Relaxed structures from a DFT study of the etch step (*O)2TiF2 + H2O(g) → (*O)TiF2(OH) + *OH (H2O breaking the Ti-O back bond; once the site has reacted with 1 HF; Ti in place of the reacting Si atom; the site also has a dative bond to *OH) on α-cristobalite SiO2(101) with 4.9 single silanols per nm²

They can include metastable forms, forms that only their symmetry keeps from distorting, and reference structures, such as a clean host or a free molecule. Many lattices were held, and may come from another functional. Learned potentials proposed many of the starting structures, and made any amorphous part.

A slab (2 F, 18 H, 64 O, 31 Si and 1 Ti atoms), relaxed in r2SCAN+rVV10 with the first 40 atoms held:
116
Lattice="12.8567 0 0 -2.0524 12.6918 0 0 0 22.5" pbc="T T F"
H 7.08 2.814 6
H 3.353 5.987 6
H -0.375 9.16 6
H 8.755 12.333 6
H 1.73 0.184 6.474
H 10.859 3.357 6.474
H 7.132 6.53 6.474
H 3.405 9.703 6.474
O 5.86 1.102 7.332
O 2.133 4.275 7.332
O 11.262 7.448 7.332
O 7.535 10.621 7.332
Si 6.589 2.542 7.355
Si 2.862 5.715 7.355
Si -0.866 8.888 7.355
Si 8.264 12.061 7.355
Si 2.254 0.295 7.843
O 9.267 0.518 7.774
Si 11.383 3.467 7.843
O 5.539 3.691 7.774
Si 7.656 6.64 7.843
O 1.812 6.864 7.774
Si 3.929 9.813 7.843
O 10.941 10.037 7.774
O 0 2.816 7.898
O 9.129 5.989 7.898
O 5.402 9.162 7.898
O 1.675 12.335 7.898
Si 5.232 0.017 8.345
O 2.383 1.84 8.29
Si 1.505 3.19 8.345
O 11.512 5.013 8.29
Si 10.634 6.363 8.345
O 7.785 8.186 8.29
Si 6.907 9.536 8.345
O 4.058 11.358 8.29
O 7.806 2.577 8.414
O 4.078 5.75 8.414
O 0.351 8.923 8.414
O 9.481 12.096 8.414
Si 1.644 8.062 8.849
Si 10.782 11.239 8.849
Si 9.107 1.719 8.854
O 10.407 2.672 8.866
Si 5.378 4.896 8.853
O 6.678 5.853 8.861
O 2.953 9.016 8.865
O -0.774 12.194 8.863
O 1.534 3.853 9.812
O 10.668 7.039 9.807
O 6.953 10.141 9.847
O 5.272 0.608 9.852
O 1.398 7.469 10.326
O 10.572 10.671 10.344
O 8.923 1.105 10.35
O 5.194 4.341 10.355
H 5.625 12.039 10.91
O 0.033 2.239 11.223
Si 0.845 3.64 11.249
O 9.092 5.505 11.216
Si 9.979 6.851 11.247
Si 4.529 0.44 11.286
O 5.346 8.651 11.341
Si 6.283 9.954 11.299
O 1.659 11.733 11.269
O 3.541 1.707 11.516
O -0.164 4.859 11.559
O 9.019 8.112 11.562
O 5.445 11.352 11.574
Si 9.407 1.499 11.871
Si 5.659 4.584 11.891
Si 1.891 7.696 11.851
Si 11.061 10.936 11.866
O 9.591 3.093 12.017
O 3.355 7.048 12.031
O 7.132 3.977 12.14
O -0.36 10.262 12.119
O 10.851 0.829 12.182
O 2.033 9.267 12.184
O -1.655 12.511 12.181
Si 8.678 4.392 12.325
O 5.755 6.163 12.251
Si 12.417 1.186 12.364
O 1.993 3.649 12.388
O 11.126 6.816 12.379
Si 4.859 7.499 12.403
Si 1.19 10.634 12.377
O 5.606 0.455 12.484
O 7.393 9.899 12.481
Si 3.331 2.795 12.708
Si -0.414 5.95 12.734
O 4.599 3.793 12.822
O 0.853 6.948 12.841
Si 8.813 9.14 12.79
O 9.969 10.259 12.848
O 8.314 0.934 12.892
Ti 4.913 12.525 13.509
O -0.173 1.83 13.836
O 8.916 4.965 13.821
O 5.048 8.061 13.905
F 4.227 10.819 13.857
O 1.392 11.217 13.876
H 6.925 10.801 14.012
O 2.983 2.064 14.119
H 9.83 5.064 14.125
O -0.777 5.202 14.132
H 4.705 8.951 14.085
H 0.74 1.772 14.157
O 8.753 8.456 14.245
H 2.278 11.062 14.233
H -0.375 4.343 14.307
H 8.171 7.704 14.394
H 3.591 1.401 14.461
O 6.602 11.564 14.529
H 7.339 12.188 14.552
F 6.517 0.608 15.025

A slab (2 F, 18 H, 64 O, 31 Si and 1 Ti atoms), relaxed in r2SCAN+rVV10 with the first 40 atoms held:
116
Lattice="12.8567 0 0 -2.0524 12.6918 0 0 0 22.5" pbc="T T F"
H 7.08 2.814 6
H 3.353 5.987 6
H -0.375 9.16 6
H 8.755 12.333 6
H 1.73 0.184 6.474
H 10.859 3.357 6.474
H 7.132 6.53 6.474
H 3.405 9.703 6.474
O 5.86 1.102 7.332
O 2.133 4.275 7.332
O 11.262 7.448 7.332
O 7.535 10.621 7.332
Si 6.589 2.542 7.355
Si 2.862 5.715 7.355
Si -0.866 8.888 7.355
Si 8.264 12.061 7.355
Si 2.254 0.295 7.843
O 9.267 0.518 7.774
Si 11.383 3.467 7.843
O 5.539 3.691 7.774
Si 7.656 6.64 7.843
O 1.812 6.864 7.774
Si 3.929 9.813 7.843
O 10.941 10.037 7.774
O 0 2.816 7.898
O 9.129 5.989 7.898
O 5.402 9.162 7.898
O 1.675 12.335 7.898
Si 5.232 0.017 8.345
O 2.383 1.84 8.29
Si 1.505 3.19 8.345
O 11.512 5.013 8.29
Si 10.634 6.363 8.345
O 7.785 8.186 8.29
Si 6.907 9.536 8.345
O 4.058 11.358 8.29
O 7.806 2.577 8.414
O 4.078 5.75 8.414
O 0.351 8.923 8.414
O 9.481 12.096 8.414
Si 1.645 8.062 8.849
Si 10.781 11.239 8.849
Si 9.106 1.719 8.854
O 10.407 2.672 8.866
Si 5.378 4.895 8.854
O 6.678 5.853 8.861
O 2.953 9.016 8.865
O -0.773 12.193 8.863
O 1.536 3.854 9.811
O 10.665 7.037 9.808
O 6.954 10.142 9.846
O 5.274 0.607 9.853
O 1.401 7.469 10.328
O 10.569 10.672 10.344
O 8.921 1.106 10.35
O 5.193 4.34 10.355
H 5.625 12.036 10.907
O 0.036 2.235 11.214
Si 0.844 3.638 11.246
O 9.092 5.499 11.219
Si 9.978 6.846 11.25
Si 4.53 0.438 11.286
O 5.347 8.648 11.338
Si 6.283 9.952 11.296
O 1.659 11.73 11.268
O 3.542 1.704 11.517
O -0.167 4.855 11.556
O 9.018 8.106 11.568
O 5.443 11.348 11.57
Si 9.406 1.494 11.872
Si 5.657 4.582 11.891
Si 1.891 7.694 11.854
Si 11.06 10.935 11.866
O 9.587 3.088 12.025
O 3.356 7.049 12.036
O 7.129 3.973 12.141
O -0.36 10.26 12.116
O 10.853 0.828 12.177
O 2.03 9.265 12.191
O -1.656 12.509 12.182
Si 8.675 4.388 12.329
O 5.755 6.161 12.251
Si 12.418 1.186 12.359
O 1.991 3.648 12.387
O 11.126 6.81 12.382
Si 4.861 7.498 12.403
Si 1.189 10.634 12.378
O 5.606 0.451 12.485
O 7.392 9.898 12.478
Si 3.329 2.792 12.708
Si -0.414 5.942 12.734
O 4.596 3.792 12.822
O 0.853 6.941 12.841
Si 8.813 9.139 12.792
O 9.97 10.256 12.848
O 8.318 0.92 12.893
Ti 4.913 12.514 13.506
O -0.17 1.839 13.828
O 8.908 4.964 13.825
F 4.218 10.809 13.845
O 5.058 8.066 13.903
O 1.387 11.224 13.875
H 6.92 10.791 13.992
H 0.745 1.786 14.145
O 2.978 2.059 14.117
H 9.821 5.063 14.131
O -0.773 5.19 14.13
H 4.712 8.955 14.08
H 2.269 11.061 14.239
H -0.38 4.325 14.295
O 8.747 8.465 14.251
H 3.569 1.372 14.443
H 8.148 7.728 14.406
O 6.589 11.538 14.529
H 7.33 12.155 14.589
F 6.524 0.591 15.027

A slab (2 F, 18 H, 64 O, 31 Si and 1 Ti atoms), relaxed in r2SCAN+rVV10 with the first 40 atoms held:
116
Lattice="12.8567 0 0 -2.0524 12.6918 0 0 0 22.5" pbc="T T F"
H 7.08 2.814 6
H 3.353 5.987 6
H -0.375 9.16 6
H 8.755 12.333 6
H 1.73 0.184 6.474
H 10.859 3.357 6.474
H 7.132 6.53 6.474
H 3.405 9.703 6.474
O 5.86 1.102 7.332
O 2.133 4.275 7.332
O 11.262 7.448 7.332
O 7.535 10.621 7.332
Si 6.589 2.542 7.355
Si 2.862 5.715 7.355
Si -0.866 8.888 7.355
Si 8.264 12.061 7.355
Si 2.254 0.295 7.843
O 9.267 0.518 7.774
Si 11.383 3.467 7.843
O 5.539 3.691 7.774
Si 7.656 6.64 7.843
O 1.812 6.864 7.774
Si 3.929 9.813 7.843
O 10.941 10.037 7.774
O 0 2.816 7.898
O 9.129 5.989 7.898
O 5.402 9.162 7.898
O 1.675 12.335 7.898
Si 5.232 0.017 8.345
O 2.383 1.84 8.29
Si 1.505 3.19 8.345
O 11.512 5.013 8.29
Si 10.634 6.363 8.345
O 7.785 8.186 8.29
Si 6.907 9.536 8.345
O 4.058 11.358 8.29
O 7.806 2.577 8.414
O 4.078 5.75 8.414
O 0.351 8.923 8.414
O 9.481 12.096 8.414
Si 9.112 1.723 8.847
Si 1.647 8.06 8.847
Si 10.777 11.24 8.846
O 10.409 2.68 8.864
Si 5.377 4.893 8.856
O 6.679 5.848 8.863
O 2.948 9.026 8.868
O -0.772 12.188 8.863
O 1.546 3.898 9.787
O 10.635 7.022 9.819
O 6.935 10.147 9.833
O 5.28 0.539 9.898
O 8.955 1.128 10.337
O 5.184 4.306 10.347
O 1.427 7.449 10.321
O 10.542 10.678 10.339
H 4.89 11.588 10.819
O 0.239 2.158 11.191
Si 0.904 3.634 11.236
O 1.56 11.67 11.159
Si 4.453 0.371 11.293
O 9.188 5.403 11.271
Si 9.987 6.81 11.284
O 5.454 8.498 11.276
Si 6.273 9.892 11.283
O 3.494 1.656 11.519
O -0.174 4.779 11.586
O 8.999 8.037 11.638
O 5.298 11.174 11.591
Si 9.524 1.404 11.835
Si 1.933 7.647 11.846
Si 5.701 4.491 11.876
Si 11.034 10.867 11.865
O 11.008 0.797 12.016
O 3.402 7.028 12.04
O 7.177 3.874 12.059
O -0.401 10.118 12.065
O 9.612 2.973 12.179
O 2.047 9.236 12.165
O -1.554 12.421 12.241
Si 12.547 1.136 12.326
O 2.082 3.723 12.336
O 5.784 6.052 12.275
Si 1.132 10.55 12.251
Si 8.703 4.302 12.365
O 11.174 6.799 12.38
Si 4.933 7.419 12.387
O 7.384 9.927 12.438
H 6.029 12.534 12.427
O 5.406 0.252 12.6
Si 3.338 2.775 12.703
Si -0.39 5.904 12.743
O 8.518 0.623 12.835
O 4.682 3.66 12.825
O 0.896 6.889 12.823
Si 8.746 9.131 12.819
O 9.967 10.192 12.856
O 1.411 11.202 13.743
O -0.104 1.823 13.787
O 8.816 4.887 13.866
O 5.167 7.994 13.878
H 0.813 1.857 14.109
O 2.876 2.091 14.1
H 4.758 8.839 14.123
H 9.692 5.09 14.217
O -0.725 5.183 14.157
H 0.691 11.665 14.184
H 7.71 0.612 14.287
H -0.411 4.281 14.291
O 8.639 8.468 14.282
F 3.957 10.501 14.324
Ti 3.484 12.245 14.287
H 7.819 8.015 14.508
H 3.475 1.594 14.682
O 6.975 0.34 14.893
F 4.326 0.271 15.435

A slab (2 F, 18 H, 64 O, 31 Si and 1 Ti atoms), relaxed in r2SCAN+rVV10 with the first 40 atoms held:
116
Lattice="12.8567 0 0 -2.0524 12.6918 0 0 0 22.5" pbc="T T F"
H 7.08 2.814 6
H 3.353 5.987 6
H -0.375 9.16 6
H 8.755 12.333 6
H 1.73 0.184 6.474
H 10.859 3.357 6.474
H 7.132 6.53 6.474
H 3.405 9.703 6.474
O 5.86 1.102 7.332
O 2.133 4.275 7.332
O 11.262 7.448 7.332
O 7.535 10.621 7.332
Si 6.589 2.542 7.355
Si 2.862 5.715 7.355
Si -0.866 8.888 7.355
Si 8.264 12.061 7.355
Si 2.254 0.295 7.843
O 9.267 0.518 7.774
Si 11.383 3.467 7.843
O 5.539 3.691 7.774
Si 7.656 6.64 7.843
O 1.812 6.864 7.774
Si 3.929 9.813 7.843
O 10.941 10.037 7.774
O 0 2.816 7.898
O 9.129 5.989 7.898
O 5.402 9.162 7.898
O 1.675 12.335 7.898
Si 5.232 0.017 8.345
O 2.383 1.84 8.29
Si 1.505 3.19 8.345
O 11.512 5.013 8.29
Si 10.634 6.363 8.345
O 7.785 8.186 8.29
Si 6.907 9.536 8.345
O 4.058 11.358 8.29
O 7.806 2.577 8.414
O 4.078 5.75 8.414
O 0.351 8.923 8.414
O 9.481 12.096 8.414
Si 9.112 1.723 8.845
Si 1.648 8.062 8.846
Si 10.778 11.24 8.845
O 10.409 2.682 8.863
Si 5.376 4.891 8.855
O 6.68 5.846 8.866
O 2.952 9.02 8.869
O -0.772 12.19 8.866
O 1.54 3.885 9.793
O 10.643 7.001 9.828
O 6.932 10.14 9.841
O 5.245 0.596 9.874
O 8.97 1.132 10.335
O 5.174 4.301 10.345
O 1.425 7.46 10.326
O 10.551 10.671 10.338
O 0.234 2.128 11.2
Si 0.901 3.604 11.239
O 1.635 11.62 11.158
Si 4.471 0.355 11.272
O 9.231 5.334 11.276
Si 10.005 6.756 11.291
O 5.522 8.389 11.27
Si 6.284 9.82 11.28
O 3.453 1.587 11.55
O -0.177 4.745 11.6
O 5.214 11.021 11.583
O 9 7.965 11.652
Si 9.518 1.357 11.841
Si 1.945 7.623 11.847
Si 5.702 4.431 11.873
Si 11.051 10.841 11.861
O 11.005 0.757 12.038
O 7.184 3.822 12.027
O 3.413 6.995 12.022
O -0.371 10.109 12.053
O 2.071 9.206 12.213
Si 12.543 1.106 12.338
O 9.601 2.912 12.251
O 2.085 3.695 12.334
O 5.779 5.974 12.334
Si 1.161 10.529 12.256
H 4.581 10.788 12.278
O -1.552 12.393 12.261
H 5.967 12.499 12.313
Si 8.701 4.254 12.37
O 11.188 6.766 12.393
Si 4.948 7.352 12.388
O 7.42 9.878 12.417
O 5.422 0.272 12.598
Si 3.324 2.73 12.709
O 8.494 0.526 12.788
O 4.694 3.576 12.814
Si -0.374 5.873 12.755
O 0.913 6.857 12.823
Si 8.772 9.081 12.814
O 10.003 10.132 12.848
O 1.419 11.219 13.743
O -0.108 1.799 13.797
O 8.767 4.873 13.863
O 5.154 7.953 13.876
H 0.809 1.841 14.115
O 2.849 2.085 14.123
H 4.743 8.797 14.108
F 4.004 10.579 14.082
H 7.704 0.56 14.241
H 9.633 5.086 14.233
O -0.692 5.159 14.177
H 0.669 11.647 14.173
H -0.407 4.246 14.295
O 8.668 8.44 14.289
Ti 3.455 12.317 14.29
H 7.868 7.947 14.503
H 3.44 1.609 14.728
O 6.969 0.375 14.886
F 4.311 0.294 15.477

A slab (2 F, 18 H, 64 O, 31 Si and 1 Ti atoms), relaxed in r2SCAN+rVV10 with the first 40 atoms held:
116
Lattice="12.8567 0 0 -2.0524 12.6918 0 0 0 22.5" pbc="T T F"
H 7.08 2.814 6
H 3.353 5.987 6
H -0.375 9.16 6
H 8.755 12.333 6
H 1.73 0.184 6.474
H 10.859 3.357 6.474
H 7.132 6.53 6.474
H 3.405 9.703 6.474
O 5.86 1.102 7.332
O 2.133 4.275 7.332
O 11.262 7.448 7.332
O 7.535 10.621 7.332
Si 6.589 2.542 7.355
Si 2.862 5.715 7.355
Si -0.866 8.888 7.355
Si 8.264 12.061 7.355
Si 2.254 0.294 7.843
O 9.266 0.518 7.774
Si 11.383 3.467 7.843
O 5.539 3.691 7.774
Si 7.656 6.64 7.843
O 1.812 6.864 7.774
Si 3.929 9.813 7.843
O 10.942 10.037 7.774
O 0 2.816 7.898
O 9.129 5.989 7.898
O 5.402 9.162 7.898
O 1.675 12.335 7.898
Si 5.232 0.017 8.345
O 2.383 1.84 8.29
Si 1.505 3.19 8.345
O 11.512 5.013 8.29
Si 10.634 6.363 8.345
O 7.785 8.186 8.29
Si 6.907 9.536 8.345
O 4.058 11.358 8.29
O 7.806 2.577 8.414
O 4.078 5.75 8.414
O 0.351 8.923 8.414
O 9.48 12.096 8.414
Si 9.112 1.723 8.847
Si 1.647 8.061 8.846
Si 10.777 11.238 8.846
O 10.409 2.68 8.865
Si 5.377 4.893 8.857
O 6.679 5.849 8.864
O 2.949 9.026 8.871
O -0.772 12.188 8.864
O 1.548 3.901 9.786
O 10.637 7.022 9.819
O 6.933 10.147 9.835
O 5.281 0.546 9.896
O 8.955 1.125 10.336
O 1.419 7.45 10.32
O 10.543 10.659 10.332
O 5.187 4.312 10.351
H 4.871 11.566 10.851
O 0.246 2.159 11.186
Si 0.91 3.633 11.236
O 1.591 11.664 11.165
Si 4.462 0.378 11.296
O 9.192 5.397 11.268
Si 9.989 6.804 11.283
O 5.464 8.488 11.277
Si 6.28 9.883 11.288
O 3.493 1.653 11.527
O -0.174 4.775 11.588
O 8.998 8.028 11.64
O 5.302 11.159 11.614
Si 9.532 1.4 11.831
Si 1.929 7.639 11.843
Si 5.7 4.49 11.882
Si 11.044 10.858 11.854
O 11.016 0.797 12.008
O 3.4 7.021 12.024
O 7.178 3.879 12.066
O -0.391 10.103 12.052
O 9.611 2.968 12.18
O 2.04 9.223 12.183
Si 1.137 10.552 12.245
O -1.549 12.413 12.203
Si 12.558 1.126 12.315
O 2.087 3.728 12.336
O 5.78 6.05 12.294
Si 8.707 4.299 12.365
O 11.176 6.797 12.379
Si 4.927 7.416 12.386
O 7.394 9.919 12.441
H 6.044 12.522 12.425
O 5.421 0.265 12.6
Si 3.336 2.773 12.712
Si -0.39 5.899 12.743
O 8.532 0.612 12.832
O 4.684 3.654 12.827
O 0.899 6.879 12.827
Si 8.758 9.126 12.82
O 9.981 10.184 12.853
O 1.384 11.3 13.694
O -0.086 1.799 13.78
O 8.831 4.888 13.865
O 5.135 8.004 13.877
H 0.832 1.815 14.102
O 2.87 2.106 14.113
H 4.726 8.85 14.117
H 9.714 5.071 14.212
O -0.738 5.187 14.16
H 7.739 0.616 14.271
H -0.386 4.304 14.323
O 8.662 8.468 14.286
Ti 3.501 12.284 14.298
F 3.905 10.524 14.416
H 7.859 7.988 14.511
H 0.938 10.955 14.474
H 3.435 1.538 14.663
O 7.01 0.355 14.891
F 4.364 0.285 15.471

A slab (2 F, 18 H, 64 O, 31 Si and 1 Ti atoms), relaxed in r2SCAN+rVV10 with the first 40 atoms held:
116
Lattice="12.8567 0 0 -2.0524 12.6918 0 0 0 22.5" pbc="T T F"
H 7.08 2.814 6
H 3.353 5.987 6
H -0.375 9.16 6
H 8.755 12.333 6
H 1.73 0.184 6.474
H 10.859 3.357 6.474
H 7.132 6.53 6.474
H 3.405 9.703 6.474
O 5.86 1.102 7.332
O 2.133 4.275 7.332
O 11.262 7.448 7.332
O 7.535 10.621 7.332
Si 6.589 2.542 7.355
Si 2.862 5.715 7.355
Si -0.866 8.888 7.355
Si 8.264 12.061 7.355
Si 2.254 0.295 7.843
O 9.267 0.518 7.774
Si 11.383 3.467 7.843
O 5.539 3.691 7.774
Si 7.656 6.64 7.843
O 1.812 6.864 7.774
Si 3.929 9.813 7.843
O 10.941 10.037 7.774
O 0 2.816 7.898
O 9.129 5.989 7.898
O 5.402 9.162 7.898
O 1.675 12.335 7.898
Si 5.232 0.017 8.345
O 2.383 1.84 8.29
Si 1.505 3.19 8.345
O 11.512 5.013 8.29
Si 10.634 6.363 8.345
O 7.785 8.186 8.29
Si 6.907 9.536 8.345
O 4.058 11.358 8.29
O 7.806 2.577 8.414
O 4.078 5.75 8.414
O 0.351 8.923 8.414
O 9.481 12.096 8.414
Si 9.112 1.723 8.846
Si 1.646 8.06 8.847
Si 10.777 11.239 8.846
O 10.409 2.68 8.864
Si 5.376 4.893 8.856
O 6.679 5.848 8.863
O 2.948 9.026 8.869
O -0.772 12.188 8.863
O 1.552 3.902 9.785
O 10.638 7.02 9.82
O 6.933 10.144 9.836
O 5.278 0.545 9.896
O 8.953 1.129 10.336
O 5.185 4.31 10.349
O 1.418 7.449 10.32
O 10.547 10.664 10.334
H 4.876 11.577 10.841
O 0.237 2.162 11.176
Si 0.905 3.635 11.23
O 1.586 11.665 11.165
Si 4.457 0.379 11.295
O 9.177 5.404 11.265
Si 9.985 6.806 11.283
O 5.45 8.495 11.278
Si 6.274 9.887 11.287
O 3.488 1.655 11.524
O -0.179 4.778 11.574
O 9 8.037 11.636
O 5.302 11.168 11.606
Si 9.525 1.408 11.832
Si 1.921 7.64 11.845
Si 5.693 4.493 11.881
Si 11.038 10.868 11.859
O 11.009 0.806 12.013
O 3.393 7.024 12.034
O 7.17 3.88 12.07
O -0.399 10.114 12.07
O 9.606 2.977 12.179
O 2.029 9.224 12.182
Si 1.133 10.556 12.25
O -1.557 12.424 12.209
Si 12.551 1.137 12.313
O 2.076 3.726 12.335
O 5.774 6.054 12.287
Si 8.698 4.306 12.364
O 11.166 6.788 12.385
Si 4.921 7.42 12.387
O 7.384 9.916 12.443
H 6.037 12.531 12.428
O 5.415 0.27 12.6
Si 3.329 2.774 12.709
Si -0.396 5.891 12.739
O 8.523 0.624 12.833
O 4.674 3.659 12.826
O 0.888 6.879 12.825
Si 8.754 9.13 12.818
O 9.968 10.198 12.852
O 1.391 11.302 13.697
O -0.091 1.824 13.772
O 8.824 4.899 13.863
O 5.139 8.002 13.878
H 0.827 1.836 14.096
O 2.863 2.107 14.111
O -0.729 5.16 14.149
H 4.741 8.852 14.119
H 9.707 5.076 14.211
H 7.723 0.642 14.274
H -0.413 4.256 14.273
O 8.667 8.47 14.284
Ti 3.496 12.294 14.299
F 3.93 10.541 14.395
H 7.877 7.964 14.504
H 0.898 11.011 14.471
H 3.428 1.544 14.664
O 6.992 0.388 14.894
F 4.353 0.28 15.475

A slab (2 F, 18 H, 64 O, 31 Si and 1 Ti atoms), relaxed in r2SCAN+rVV10 with the first 40 atoms held:
116
Lattice="12.8567 0 0 -2.0524 12.6918 0 0 0 22.5" pbc="T T F"
H 7.08 2.814 6
H 3.353 5.987 6
H -0.375 9.16 6
H 8.755 12.333 6
H 1.73 0.184 6.474
H 10.859 3.357 6.474
H 7.132 6.53 6.474
H 3.405 9.703 6.474
O 5.86 1.102 7.332
O 2.133 4.275 7.332
O 11.262 7.448 7.332
O 7.535 10.621 7.332
Si 6.589 2.542 7.355
Si 2.862 5.715 7.355
Si -0.866 8.888 7.355
Si 8.264 12.061 7.355
Si 2.254 0.295 7.843
O 9.267 0.518 7.774
Si 11.383 3.467 7.843
O 5.539 3.691 7.774
Si 7.656 6.64 7.843
O 1.812 6.864 7.774
Si 3.929 9.813 7.843
O 10.941 10.037 7.774
O 0 2.816 7.898
O 9.129 5.989 7.898
O 5.402 9.162 7.898
O 1.675 12.335 7.898
Si 5.232 0.017 8.345
O 2.383 1.84 8.29
Si 1.505 3.19 8.345
O 11.512 5.013 8.29
Si 10.634 6.363 8.345
O 7.785 8.186 8.29
Si 6.907 9.536 8.345
O 4.058 11.358 8.29
O 7.806 2.577 8.414
O 4.078 5.75 8.414
O 0.351 8.923 8.414
O 9.481 12.096 8.414
Si 9.112 1.722 8.837
Si 1.65 8.061 8.848
Si 10.776 11.241 8.847
O 10.408 2.679 8.86
Si 5.377 4.893 8.852
O 6.68 5.845 8.863
O 2.95 9.021 8.867
O -0.772 12.188 8.864
O 1.535 3.862 9.806
O 10.65 7.034 9.813
O 6.918 10.148 9.835
O 5.278 0.592 9.876
O 8.978 1.118 10.333
O 5.186 4.294 10.341
O 1.443 7.448 10.328
O 10.529 10.7 10.348
O 1.597 11.662 11.133
O 0.102 2.202 11.231
Si 0.871 3.629 11.25
Si 4.498 0.354 11.277
O 9.022 5.586 11.264
Si 9.958 6.905 11.264
O 5.485 8.446 11.282
Si 6.211 9.894 11.269
O 3.499 1.606 11.54
H 5.341 11.925 11.513
O -0.158 4.821 11.582
O 9.048 8.192 11.575
O 5.06 11.003 11.551
Si 9.512 1.562 11.8
O 9.69 3.159 11.897
Si 5.691 4.465 11.872
Si 1.923 7.659 11.86
Si 11.001 10.92 11.875
O 7.178 3.845 12.062
O 3.392 7.051 12.098
O -0.426 10.189 12.077
O 10.898 0.857 12.209
O 2.003 9.246 12.179
Si 1.12 10.575 12.232
O -1.622 12.482 12.238
Si 8.695 4.382 12.292
O 5.766 6.015 12.293
Si 12.472 1.18 12.395
O 2.051 3.648 12.358
O 11.129 6.803 12.374
Si 4.944 7.401 12.405
O 7.353 10.01 12.404
O 5.483 0.261 12.579
H 7.478 1.366 12.666
Si 3.332 2.727 12.71
Si -0.418 5.933 12.737
O 8.37 1.025 12.835
O 4.676 3.62 12.813
O 0.865 6.917 12.83
Si 8.711 9.221 12.79
O 9.936 10.277 12.891
O 1.412 11.27 13.709
O -0.106 1.854 13.849
O 8.864 4.816 13.835
O 5.225 7.97 13.892
H 0.817 1.863 14.149
O 2.918 2.039 14.124
O -0.773 5.205 14.145
H 0.735 11.855 14.068
H 9.741 5.066 14.155
O 8.556 8.481 14.213
H 4.755 8.778 14.161
Ti 3.546 12.06 14.204
H 7.916 0.225 14.288
H -0.404 4.331 14.315
F 3.753 10.27 14.315
H 7.677 8.151 14.436
H 3.569 1.58 14.681
O 5.115 12.553 14.805
F 4.539 0.25 15.377
